Relaxed structures from a DFT study of rutile TiO2 with 2 Al for Ti and 1 O vacancy in 16 formula units; lowest arrangement found, (110) film strained 50% of the way to the lattice of IrO2

They can include metastable forms, forms that only their symmetry keeps from distorting, and reference structures, such as a clean host or a free molecule. Many lattices were held, and may come from another functional. Learned potentials proposed many of the starting structures, and made any amorphous part.

A crystal, started in the rutile structure (Al2Ti14O31), relaxed in PBEsol while clamped as a (110) film:
{"group": "Cm", "cell": {"a": 12.175, "b": 12.677, "c": 8.874, "beta": 133.31}, "sites": [["Al", "2a", 0.1383, 0.5, 0.5085], ["Al", "2a", 0.3809, 0.5, 0.5083], ["O", "2a", 0.0943, 0, 0.6827], ["O", "2a", 0.1007, 0.5, 0.6838], ["O", "2a", 0.1664, 0.5, 0.3216], ["O", "2a", 0.1668, 0, 0.321], ["O", "2a", 0.3559, 0.5, 0.7002], ["O", "2a", 0.3882, 0.5, 0.2919], ["O", "2a", 0.4152, 0, 0.2915], ["O", "4b", 0.1047, 0.2505, 0.1987], ["O", "4b", 0.1177, 0.4037, 0.9855], ["O", "4b", 0.1326, 0.3502, 0.5029], ["O", "4b", 0.1341, 0.1484, 0.5054], ["O", "4b", 0.1348, 0.0964, 0.0039], ["O", "4b", 0.1585, 0.2501, 0.8068], ["O", "4b", 0.3548, 0.2498, 0.1992], ["O", "4b", 0.3789, 0.0966, 0.9857], ["O", "4b", 0.3811, 0.3492, 0.5031], ["O", "4b", 0.3812, 0.4035, 0.0048], ["O", "4b", 0.3851, 0.1479, 0.5074], ["O", "4b", 0.4082, 0.2539, 0.8069], ["Ti", "2a", 0.0293, 0.5, 0.0491], ["Ti", "2a", 0.0852, 0, 0.4456], ["Ti", "2a", 0.2326, 0.5, 0.9669], ["Ti", "2a", 0.2435, 0, 0.9671], ["Ti", "2a", 0.3715, 0, 0.4446], ["Ti", "2a", 0.4958, 0.5, 0.9826], ["Ti", "4b", 0.1184, 0.2478, 0.0018], ["Ti", "4b", 0.2444, 0.2547, 0.5038], ["Ti", "4b", 0.3693, 0.2519, 0.0023], ["Ti", "4b", 0.4939, 0.2508, 0.5035]]}

A crystal, started in the rutile structure (Al2Ti14O31), relaxed in r2SCAN+rVV10 while clamped as a (110) film:
{"group": "Cm", "cell": {"a": 12.203, "b": 12.666, "c": 8.869, "beta": 133.46}, "sites": [["Al", "2a", 0.1244, 0, 0.4921], ["Al", "2a", 0.3668, 0, 0.4923], ["O", "2a", 0.0898, 0.5, 0.7076], ["O", "2a", 0.1177, 0, 0.7081], ["O", "2a", 0.1501, 0, 0.3005], ["O", "2a", 0.339, 0, 0.6787], ["O", "2a", 0.3398, 0.5, 0.6795], ["O", "2a", 0.4041, 0, 0.3172], ["O", "2a", 0.4122, 0.5, 0.3163], ["O", "4b", 0.0952, 0.2456, 0.1928], ["O", "4b", 0.122, 0.3515, 0.4939], ["O", "4b", 0.1239, 0.1496, 0.4974], ["O", "4b", 0.1242, 0.0965, 0.9952], ["O", "4b", 0.1267, 0.4037, 0.0158], ["O", "4b", 0.1497, 0.2499, 0.8012], ["O", "4b", 0.3452, 0.25, 0.1925], ["O", "4b", 0.37, 0.4035, 0.9948], ["O", "4b", 0.3717, 0.3519, 0.4928], ["O", "4b", 0.372, 0.1505, 0.4973], ["O", "4b", 0.3879, 0.0966, 0.0157], ["O", "4b", 0.4, 0.2492, 0.8021], ["Ti", "2a", 0.0077, 0, 0.0173], ["Ti", "2a", 0.1335, 0.5, 0.5538], ["Ti", "2a", 0.2599, 0.5, 0.0328], ["Ti", "2a", 0.2708, 0, 0.0328], ["Ti", "2a", 0.4206, 0.5, 0.5547], ["Ti", "2a", 0.4749, 0, 0.9519], ["Ti", "4b", 0.1132, 0.2478, 0.9985], ["Ti", "4b", 0.2359, 0.2445, 0.4959], ["Ti", "4b", 0.3629, 0.2521, 0.9966], ["Ti", "4b", 0.4854, 0.2489, 0.4956]]}

A crystal, started in the rutile structure (Al2Ti14O31), relaxed in LDA while clamped as a (110) film:
{"group": "Cm", "cell": {"a": 12.104, "b": 12.577, "c": 8.797, "beta": 133.47}, "sites": [["Al", "2a", 0.128, 0.5, 0.5081], ["Al", "2a", 0.3704, 0.5, 0.5081], ["O", "2a", 0.0833, 0, 0.683], ["O", "2a", 0.0885, 0.5, 0.6821], ["O", "2a", 0.1544, 0, 0.3202], ["O", "2a", 0.1553, 0.5, 0.3208], ["O", "2a", 0.3451, 0.5, 0.7008], ["O", "2a", 0.3753, 0.5, 0.2904], ["O", "2a", 0.4047, 0, 0.2909], ["O", "4b", 0.0943, 0.2505, 0.1983], ["O", "4b", 0.1062, 0.4032, 0.9845], ["O", "4b", 0.1226, 0.3491, 0.5031], ["O", "4b", 0.123, 0.1479, 0.5071], ["O", "4b", 0.1245, 0.0964, 0.0057], ["O", "4b", 0.1488, 0.2499, 0.8073], ["O", "4b", 0.3446, 0.2502, 0.1986], ["O", "4b", 0.3675, 0.0965, 0.9846], ["O", "4b", 0.3695, 0.4036, 0.0048], ["O", "4b", 0.3711, 0.3499, 0.5029], ["O", "4b", 0.3719, 0.1485, 0.5052], ["O", "4b", 0.3993, 0.2542, 0.8076], ["Ti", "2a", 0.0185, 0.5, 0.0467], ["Ti", "2a", 0.0733, 0, 0.4446], ["Ti", "2a", 0.2244, 0.5, 0.9685], ["Ti", "2a", 0.2348, 0, 0.9684], ["Ti", "2a", 0.3612, 0, 0.4455], ["Ti", "2a", 0.4882, 0.5, 0.9854], ["Ti", "4b", 0.0084, 0.2507, 0.5038], ["Ti", "4b", 0.1304, 0.2483, 0.0025], ["Ti", "4b", 0.2581, 0.2549, 0.5041], ["Ti", "4b", 0.3809, 0.252, 0.0023]]}
